Relaxed surfaces of RuH (Fm-3m)

Miller indices refer to the conventional cell with roughly a = 4.0 Å. A slab's termination, or an adsorbate's site, needn't be the most stable one. Unless it was free, the lattice is the bulk crystal's, which may come from another functional.

A (111) slab (8 H and 8 Ru atoms), relaxed in RPBE:
16
Lattice="2.839 0 0 0 4.9173 0 0 0 23.6921" pbc="T T F"
H 0 1.638 7.485
Ru 1.419 2.483 8.4
Ru 0 4.891 8.465
H 1.419 0.863 9.34
H 0 3.24 9.411
Ru 0 1.619 10.725
Ru 1.419 4.121 10.698
H 1.419 2.521 11.81
H 0 4.855 11.882
Ru 1.419 0.84 12.967
Ru 0 3.255 12.994
H 1.419 4.136 14.281
H 0 1.595 14.352
Ru 1.419 2.485 15.227
Ru 0 4.893 15.292
H 1.419 0.82 16.207

A (111) slab with H added as an adsorbate (17 H and 16 Ru atoms), relaxed in RPBE with the first 22 atoms held:
33
Lattice="2.839 4.9173 0 -2.839 4.9173 0 0 0 23.6921" pbc="T T F"
H 0 1.638 6.235
H 0 6.556 6.235
Ru -1.419 2.483 7.15
Ru 1.419 2.483 7.15
Ru 0 4.891 7.215
Ru 0 9.809 7.215
H -1.419 5.781 8.09
H 1.419 5.781 8.09
H 0 3.24 8.161
H 0 8.158 8.161
Ru -1.419 4.121 9.448
Ru 1.419 4.121 9.448
Ru 0 1.619 9.475
Ru 0 6.536 9.475
H -1.419 2.521 10.56
H 1.419 2.521 10.56
H 0 4.855 10.632
H 0 9.772 10.632
Ru 0 3.255 11.744
Ru -1.419 5.757 11.717
Ru 1.419 5.757 11.717
Ru 0 8.172 11.744
H -1.407 4.126 13.031
H 1.406 4.126 13.031
H 0 1.608 13.096
H -0.001 6.516 13.062
Ru -1.404 7.387 14.011
Ru 1.403 7.387 14.011
Ru 0 9.805 14.023
Ru 0 4.908 14.079
H 0 3.28 14.989
H -1.411 5.737 14.977
H 1.411 5.737 14.977

A (111) slab with H added as an adsorbate (17 H and 16 Ru atoms), relaxed in RPBE with the first 22 atoms held:
33
Lattice="2.839 4.9173 0 -2.839 4.9173 0 0 0 23.6921" pbc="T T F"
H 0 1.638 6.235
H 0 6.556 6.235
Ru -1.419 2.483 7.15
Ru 1.419 2.483 7.15
Ru 0 4.891 7.215
Ru 0 9.809 7.215
H -1.419 5.781 8.09
H 1.419 5.781 8.09
H 0 3.24 8.161
H 0 8.158 8.161
Ru -1.419 4.121 9.448
Ru 1.419 4.121 9.448
Ru 0 1.619 9.475
Ru 0 6.536 9.475
H -1.419 2.521 10.56
H 1.419 2.521 10.56
H 0 4.855 10.632
H 0 9.772 10.632
Ru 0 3.255 11.744
Ru -1.419 5.757 11.717
Ru 1.419 5.757 11.717
Ru 0 8.172 11.744
H 1.419 4.142 12.896
H -1.419 4.196 13.034
H 0.007 1.579 13.108
H -0.007 6.497 13.108
Ru -1.419 2.513 13.97
Ru 1.419 2.485 13.99
Ru 0.014 4.893 14.073
Ru 2.825 4.893 14.073
H 1.419 5.889 14.935
H -1.419 5.728 14.986
H 1.419 3.872 15.119
